Relaxed structures: Ibam Na3AgO2(110) on Pm-3m BaZrO3(100)

2 cells of Na3AgO2(110) on 4 of BaZrO3(100), with [001] along [011]; the film is strained by +1.7% and −1.6% in the plane and +0.1% along its normal. The learned potential PET-MAD placed the film on the substrate, for up to three pairs of terminations. DFT then relaxed up to 6 Å on each side of the interface, with the rest of the substrate held and the rest of the film rigid, and the same atoms of each slab alone.

The interface (20 Ag, 20 Ba, 60 Na, 100 O and 20 Zr atoms), relaxed in r2SCAN+rVV10:
220
Lattice="4.1947 4.1947 0 -8.3894 8.3894 0 0 0 57.6" pbc="T T F"
O 2.089 2.092 6.638
O -2.106 6.287 6.638
O 2.089 6.287 6.638
O -2.106 10.481 6.638
Ba -4.188 4.197 6.789
Ba 0.007 4.197 6.789
Ba -8.383 8.392 6.789
Ba -4.188 8.392 6.789
Zr -2.097 2.097 8.68
O -0.001 2.091 8.706
Zr 2.098 2.097 8.68
O -2.1 4.192 8.706
O 2.095 4.192 8.706
Zr -6.291 6.291 8.68
O -4.196 6.285 8.706
Zr -2.097 6.291 8.68
O -0.001 6.285 8.706
O -6.294 8.387 8.706
O -2.099 8.387 8.706
O -4.196 10.48 8.706
O 2.097 2.096 10.831
O -2.098 6.291 10.831
O 2.097 6.29 10.831
O -2.098 10.485 10.831
Ba 0 -0.001 10.853
Ba -4.195 4.194 10.853
Ba 0 4.194 10.853
Ba -4.194 8.389 10.853
Zr -2.097 2.097 12.92
O 0 2.097 12.92
Zr 2.097 2.097 12.92
O -2.097 4.195 12.92
O 2.097 4.195 12.92
Zr -6.292 6.292 12.92
O -4.195 6.292 12.92
Zr -2.097 6.292 12.92
O 0 6.292 12.92
O -6.292 8.389 12.92
O -2.097 8.389 12.92
O -4.195 10.487 12.92
Ba 0 0 15.017
O -2.097 2.097 15.017
O 2.097 2.097 15.017
Ba -4.195 4.195 15.017
Ba 0 4.195 15.017
O -6.292 6.292 15.017
O -2.097 6.292 15.017
Ba -4.195 8.389 15.017
Zr -2.097 2.097 17.115
O 0 2.097 17.115
Zr 2.097 2.097 17.115
O -2.097 4.195 17.115
O 2.097 4.195 17.115
Zr -6.292 6.292 17.115
O -4.195 6.292 17.115
Zr -2.097 6.292 17.115
O 0 6.292 17.115
O -6.292 8.389 17.115
O -2.097 8.389 17.115
O -4.195 10.487 17.115
Ba 0 0 19.212
O -2.097 2.097 19.212
O 2.097 2.097 19.212
Ba -4.195 4.195 19.212
Ba 0 4.195 19.212
O -6.292 6.292 19.212
O -2.097 6.292 19.212
Ba -4.195 8.389 19.212
O 0.001 6.271 21.193
O -2.092 4.192 21.272
O 2.094 4.202 21.341
Zr -6.292 6.298 21.324
Zr 2.078 6.297 21.25
O -6.309 8.389 21.268
O -2.079 8.39 21.341
Zr -6.276 10.47 21.318
O -4.194 10.492 21.271
O -0.019 2.105 21.372
O -4.181 6.299 21.375
Zr -2.078 6.297 21.352
Ba -0.016 4.177 23.305
Ba -4.236 4.29 23.378
O 1.829 6.404 23.368
O -6.243 10.434 23.388
O -2.153 10.526 23.41
Ba -4.145 12.525 23.375
O -1.894 6.217 23.459
Ba -4.156 8.375 23.506
O -0.091 2.065 25.318
O 2.041 4.241 25.338
O -4.128 6.276 25.338
Zr 2.043 6.319 25.298
O -1.954 8.362 25.368
Zr -6.269 10.458 25.508
O -2.042 4.175 25.61
Zr -6.26 6.28 25.579
O -6.345 8.382 25.552
O -4.192 10.529 25.569
Zr -2.099 6.346 25.694
O 0.088 6.29 26.01
Na 0.085 3.922 26.642
Na 4.019 4.348 26.7
Na -4.171 4.502 26.881
O 1.836 2.294 27.461
O -6.104 6.115 27.566
O -2.214 6.182 27.806
Na -4.182 10.309 28.05
Na -6.167 8.366 28.065
Na 0.033 6.097 28.249
Ag -3.401 7.497 28.917
O -4.109 12.447 28.906
Ag 1.133 2.922 29.305
Ag 2.817 5.426 29.286
Ag -1.373 9.659 29.419
O -4.672 8.797 29.946
O 1.336 6.688 29.976
Na -2.802 4.747 30.183
Na -4.83 11.069 30.546
Na -0.798 6.98 30.617
Na -6.952 8.908 30.576
O -0.823 9.106 31.329
O 1.222 2.807 31.398
Na -1.116 3.025 31.708
Na 0.993 5.092 31.722
Na -5.194 7.231 31.733
Na -3.166 9.301 31.744
O -1.345 5.363 32.142
O -3.373 11.633 32.205
Na 0.676 1.277 33.014
Na 2.769 3.372 33.014
Na -3.524 5.469 33.014
Na -1.422 7.569 33.014
O 2.616 5.63 33.493
O -3.676 7.727 33.493
Ag -0.863 4.906 34.174
Ag 1.231 7.005 34.175
Ag -5.061 9.102 34.175
Ag -2.961 11.198 34.174
O 1.946 2.091 34.856
O -0.151 8.383 34.856
Na -0.306 2.248 35.335
Na 1.795 4.348 35.334
Na -4.497 6.445 35.334
Na -2.404 8.54 35.335
O -0.418 4.464 36.163
O -2.515 10.756 36.163
Na -2.754 4.7 36.59
Na -0.656 6.799 36.591
Na -6.948 8.896 36.591
Na -4.851 10.992 36.59
O 3.298 4.938 37.018
O -2.994 7.036 37.018
Na -1.007 2.959 37.846
Na 1.086 5.054 37.846
Na -5.206 7.152 37.846
Na -3.105 9.252 37.846
O 0.933 7.313 38.326
O -5.359 9.41 38.326
Ag 1.646 2.396 39.008
Ag 3.746 4.491 39.006
Ag -2.546 6.589 39.006
Ag -0.451 8.688 39.008
O 0.263 3.774 39.688
O -1.834 10.066 39.688
Na -1.989 3.93 40.167
Na 0.112 6.031 40.166
Na -6.18 8.128 40.166
Na -4.087 10.223 40.167
O -2.101 6.147 40.995
O -4.198 12.439 40.995
Na -0.241 2.189 41.423
Na 1.855 4.286 41.422
Na -4.437 6.383 41.422
Na -2.339 8.481 41.423
O 1.615 6.621 41.851
O -4.677 8.719 41.851
Na -2.69 4.642 42.678
Na -0.597 6.737 42.679
Na -6.889 8.835 42.679
Na -4.787 10.934 42.678
O 1.348 2.704 43.158
O -0.75 8.996 43.158
Ag -0.037 4.079 43.84
Ag 2.063 6.174 43.838
Ag -4.229 8.271 43.838
Ag -2.134 10.371 43.84
O -1.419 5.457 44.521
O -3.517 11.749 44.521
Na 0.527 1.422 44.999
Na 2.62 3.516 44.999
Na -3.672 5.613 44.999
Na -1.571 7.714 44.999
O 2.501 5.727 45.822
O -3.791 7.825 45.822
Na -1.933 3.855 46.259
Na 0.17 5.954 46.259
Na -6.122 8.051 46.259
Na -4.03 10.147 46.259
O 2.029 2.029 46.638
O -0.068 8.321 46.638
Na -0.168 2.123 47.5
Na 1.95 4.219 47.505
Na -4.342 6.317 47.505
Na -2.265 8.415 47.5
O -0.314 4.304 48.097
O -2.411 10.596 48.097
Ag 0.317 7.797 48.616
Ag -5.975 9.894 48.616
Ag -1.729 5.704 48.676
Ag -3.826 11.996 48.676
O 3.282 5.107 49.322
O -3.01 7.204 49.322
Na -1.396 3.07 49.849
Na -3.493 9.362 49.849
Na 1.095 5.039 49.899
Na -5.197 7.136 49.899
O 0.682 7.13 50.51
O -5.61 9.228 50.51
Na 0.673 0.885 50.998
Na -1.424 7.177 50.998

The strained slab of Ibam Na3AgO2(110) alone (20 Ag, 60 Na and 40 O atoms), relaxed in r2SCAN+rVV10:
120
Lattice="4.1947 4.1947 0 -8.3894 8.3894 0 0 0 38.4" pbc="T T F"
Na 2.627 3.91 7.215
Na -3.668 6.002 7.218
O 0.511 3.944 7.665
O -5.785 6.035 7.665
Na 0.115 6.029 8.316
Na -6.177 8.122 8.315
Na -1.594 3.823 8.38
Na -3.695 10.114 8.379
O -2.076 5.989 8.86
O -4.173 12.282 8.859
Ag 2.929 5.388 9.52
Ag -3.363 7.484 9.52
Ag 0.88 3.28 9.572
Ag -1.22 9.57 9.573
O 1.51 6.782 10.097
O -4.784 8.878 10.097
Na -2.834 4.782 10.69
Na -0.754 6.874 10.688
Na -7.047 8.973 10.687
Na -4.931 11.073 10.689
O 1.263 2.77 11.555
O -0.835 9.061 11.556
Na -1.069 3.039 11.94
Na 1.025 5.133 11.935
Na -5.267 7.232 11.933
Na -3.165 9.331 11.942
O -1.306 5.361 12.376
O -3.403 11.653 12.376
Na 0.674 1.28 13.208
Na 2.768 3.375 13.208
Na -3.525 5.472 13.208
Na -1.423 7.572 13.208
O 2.615 5.633 13.687
O -3.677 7.731 13.687
Ag -0.864 4.909 14.368
Ag 1.23 7.008 14.369
Ag -5.062 9.106 14.369
Ag -2.962 11.201 14.368
O 1.945 2.094 15.05
O -0.152 8.386 15.05
Na -0.307 2.251 15.529
Na 1.794 4.351 15.528
Na -4.498 6.449 15.528
Na -2.405 8.543 15.529
O -0.419 4.467 16.357
O -2.516 10.759 16.357
Na -2.755 4.704 16.784
Na -0.657 6.802 16.785
Na -6.949 8.899 16.785
Na -4.853 10.995 16.784
O 3.297 4.942 17.212
O -2.995 7.039 17.212
Na -1.008 2.963 18.04
Na 1.085 5.058 18.04
Na -5.207 7.155 18.04
Na -3.106 9.255 18.04
O 0.932 7.316 18.52
O -5.36 9.414 18.52
Ag 1.645 2.399 19.202
Ag 3.745 4.495 19.2
Ag -2.547 6.592 19.2
Ag -0.452 8.691 19.202
O 0.262 3.777 19.882
O -1.835 10.069 19.882
Na -1.99 3.934 20.361
Na 0.111 6.034 20.36
Na -6.181 8.132 20.36
Na -4.088 10.226 20.361
O -2.102 6.15 21.189
O -4.199 12.442 21.189
Na -0.242 2.193 21.617
Na 1.854 4.289 21.616
Na -4.438 6.386 21.616
Na -2.34 8.485 21.617
O 1.614 6.624 22.045
O -4.678 8.722 22.045
Na -2.691 4.646 22.872
Na -0.598 6.741 22.873
Na -6.89 8.838 22.873
Na -4.788 10.938 22.872
O 1.347 2.707 23.352
O -0.751 8.999 23.352
Ag -0.038 4.082 24.034
Ag 2.062 6.177 24.032
Ag -4.23 8.275 24.032
Ag -2.135 10.374 24.034
O -1.42 5.46 24.715
O -3.518 11.752 24.715
Na 0.526 1.425 25.193
Na 2.619 3.519 25.193
Na -3.673 5.617 25.193
Na -1.572 7.717 25.193
O 2.5 5.731 26.016
O -3.792 7.828 26.016
Na -1.934 3.859 26.453
Na 0.169 5.957 26.453
Na -6.123 8.054 26.453
Na -4.031 10.151 26.453
O 2.028 2.032 26.832
O -0.069 8.324 26.832
Na -0.169 2.126 27.694
Na 1.949 4.223 27.699
Na -4.343 6.32 27.699
Na -2.266 8.418 27.694
O -0.315 4.308 28.291
O -2.412 10.6 28.291
Ag 0.316 7.8 28.81
Ag -5.976 9.897 28.81
Ag -1.73 5.707 28.87
Ag -3.827 11.999 28.87
O -0.914 0.915 29.516
O -3.011 7.207 29.516
Na -1.397 3.074 30.043
Na -3.494 9.366 30.043
Na 1.094 5.042 30.093
Na -5.198 7.14 30.093
O 0.681 7.134 30.704
O -5.611 9.231 30.704
Na 0.672 0.888 31.192
Na -1.425 7.18 31.192

The interface (20 Ag, 20 Ba, 60 Na, 100 O and 20 Zr atoms), relaxed in r2SCAN+rVV10:
220
Lattice="4.1947 4.1947 0 -8.3894 8.3894 0 0 0 57.6" pbc="T T F"
O 0.002 2.095 6.579
O -2.094 4.192 6.581
O 2.101 4.192 6.581
O -4.192 6.289 6.579
Zr -2.099 6.288 6.607
O 0.002 6.289 6.579
Zr 2.095 6.288 6.607
O -6.289 8.387 6.581
O -2.094 8.387 6.581
Zr -6.294 10.483 6.607
O -4.192 10.484 6.579
Zr -2.099 10.483 6.607
Ba -0.002 4.192 8.514
Ba 4.193 4.192 8.514
Ba -4.197 8.387 8.514
Ba -0.002 8.387 8.514
O -2.095 2.096 8.59
O -6.29 6.29 8.59
O -2.095 6.29 8.59
O -6.29 10.485 8.59
O 0.001 2.095 10.7
Zr 2.095 2.096 10.71
O -2.094 4.194 10.702
O 2.1 4.194 10.702
O -4.193 6.289 10.7
Zr -2.1 6.291 10.71
O 0.001 6.289 10.7
Zr 2.095 6.291 10.71
O -6.289 8.388 10.702
O -2.094 8.388 10.702
O -4.193 10.484 10.7
Zr -2.1 10.486 10.71
Ba 0 0 12.785
O -2.097 2.097 12.785
O 2.097 2.097 12.785
Ba -4.195 4.195 12.785
Ba 0 4.195 12.785
O -6.292 6.292 12.785
O -2.097 6.292 12.785
Ba -4.195 8.389 12.785
Zr -2.097 2.097 14.882
O 0 2.097 14.882
Zr 2.097 2.097 14.882
O -2.097 4.195 14.882
O 2.097 4.195 14.882
Zr -6.292 6.292 14.882
O -4.195 6.292 14.882
Zr -2.097 6.292 14.882
O 0 6.292 14.882
O -6.292 8.389 14.882
O -2.097 8.389 14.882
O -4.195 10.487 14.882
Ba 0 0 16.98
O -2.097 2.097 16.98
O 2.097 2.097 16.98
Ba -4.195 4.195 16.98
Ba 0 4.195 16.98
O -6.292 6.292 16.98
O -2.097 6.292 16.98
Ba -4.195 8.389 16.98
Zr -2.097 2.097 19.077
O 0 2.097 19.077
Zr 2.097 2.097 19.077
O -2.097 4.195 19.077
O 2.097 4.195 19.077
Zr -6.292 6.292 19.077
O -4.195 6.292 19.077
Zr -2.097 6.292 19.077
O 0 6.292 19.077
O -6.292 8.389 19.077
O -2.097 8.389 19.077
O -4.195 10.487 19.077
Ba -0.008 4.216 21.147
Ba -8.377 8.393 21.126
Ba -0.005 8.375 21.13
O -2.139 2.185 21.165
O -2.031 6.225 21.184
Ba -4.216 8.398 21.153
O -6.227 10.421 21.172
O -2.157 10.537 21.159
O 2.008 4.216 23.056
O -4.206 6.215 23.093
O 0.033 1.989 23.168
O -2.146 8.366 23.172
Zr -2.042 2.106 23.275
Zr 2.104 2.18 23.305
Zr -2.154 6.296 23.319
Zr -2.094 10.46 23.266
O -4.183 10.569 23.346
O -2.025 4.189 23.412
O -0.003 6.343 23.44
O -6.202 8.404 23.433
Ba -8.277 8.443 25.183
Ba -0.049 8.354 25.178
O 2.325 5.986 25.281
Ba -4.334 8.381 25.342
O -1.911 10.248 25.282
O 2.069 2.466 25.369
Ba 0.1 4.428 25.364
O -2.449 6.359 25.394
Na -1.964 2.302 27.31
Na -2.17 10.455 27.343
O 0.055 6.594 27.463
O -6.45 8.431 27.469
Na 1.842 2.256 27.667
Na -2.162 6.661 27.691
Na -0.007 0.293 28.532
Na -0.168 8.53 28.535
O -0.275 2.497 28.755
O -2.368 8.783 28.789
Ag -1.602 3.965 29.422
Ag 0.405 5.953 29.414
Ag -5.821 8.099 29.424
Ag -3.844 10.113 29.432
O -3.056 5.265 30.089
O -5.142 11.576 30.087
Na 1.035 3.264 30.473
Na -3.138 7.475 30.489
Na -1.158 1.273 30.625
Na -5.34 5.473 30.636
O 0.861 5.508 31.4
O -5.38 7.654 31.411
Na -3.548 3.663 31.823
Na -1.458 5.773 31.838
Na -7.734 7.87 31.823
Na -5.65 9.977 31.841
O 0.406 1.805 32.258
O -1.678 8.106 32.261
Na -1.798 1.922 33.087
Na 0.304 4.022 33.086
Na -5.988 6.119 33.086
Na -3.895 8.214 33.087
O -1.95 4.181 33.566
O -4.048 10.473 33.566
Ag 0.862 1.359 34.246
Ag 2.957 3.458 34.248
Ag -3.335 5.556 34.248
Ag -1.235 7.651 34.246
O 1.575 4.836 34.929
O -4.718 6.934 34.929
Na -2.772 2.899 35.407
Na -0.678 4.993 35.407
Na -6.97 7.09 35.407
Na -4.869 9.191 35.407
O -0.79 7.209 36.235
O -7.082 9.306 36.235
Na -1.028 1.153 36.662
Na 1.07 3.252 36.664
Na -5.222 5.349 36.664
Na -3.126 7.445 36.662
O -1.268 3.489 37.091
O -3.366 9.781 37.091
Na -3.481 3.605 37.919
Na -1.379 5.705 37.918
Na -7.671 7.802 37.918
Na -5.578 9.897 37.919
O 2.659 3.766 38.398
O -3.633 5.863 38.398
Ag -0.82 3.042 39.078
Ag 1.274 5.141 39.08
Ag -5.018 7.239 39.08
Ag -2.918 9.334 39.078
O -0.108 6.519 39.761
O -6.4 8.616 39.761
Na -0.264 0.384 40.24
Na 1.838 2.484 40.239
Na -4.454 4.582 40.239
Na -2.361 6.676 40.24
O -0.375 2.6 41.067
O -2.472 8.892 41.067
Na -2.711 2.836 41.495
Na -0.613 4.935 41.496
Na -6.905 7.032 41.496
Na -4.809 9.128 41.495
O -2.951 5.172 41.923
O -5.049 11.464 41.923
Na -0.965 1.095 42.751
Na 1.128 3.191 42.751
Na -5.164 5.288 42.751
Na -3.062 7.388 42.751
O 0.976 5.449 43.23
O -5.316 7.546 43.23
Ag -2.503 4.725 43.911
Ag -0.409 6.824 43.912
Ag -6.701 8.921 43.912
Ag -4.601 11.017 43.911
O 0.306 1.91 44.593
O -1.791 8.202 44.593
Na -1.946 2.067 45.072
Na 0.155 4.167 45.071
Na -6.137 6.264 45.071
Na -4.044 8.358 45.072
O -2.066 4.278 45.894
O -4.163 10.57 45.894
Na -0.207 0.309 46.332
Na 1.896 2.407 46.332
Na -4.396 4.504 46.332
Na -2.304 6.601 46.332
O 1.657 4.774 46.711
O -4.635 6.872 46.711
Na -2.617 2.77 47.577
Na -0.54 4.868 47.572
Na -6.832 6.966 47.572
Na -4.714 9.062 47.577
O -0.686 7.05 48.169
O -6.978 9.147 48.169
Ag -0.003 2.157 48.749
Ag 2.043 4.25 48.688
Ag -4.249 6.347 48.688
Ag -2.1 8.449 48.749
O -1.285 3.657 49.395
O -3.382 9.949 49.395
Na -1.768 5.816 49.922
Na -3.865 12.108 49.922
Na -3.472 3.59 49.972
Na -5.569 9.882 49.972
O 2.408 3.584 50.582
O -3.884 5.681 50.582
Na 0.301 3.63 51.071
Na -1.796 9.922 51.071
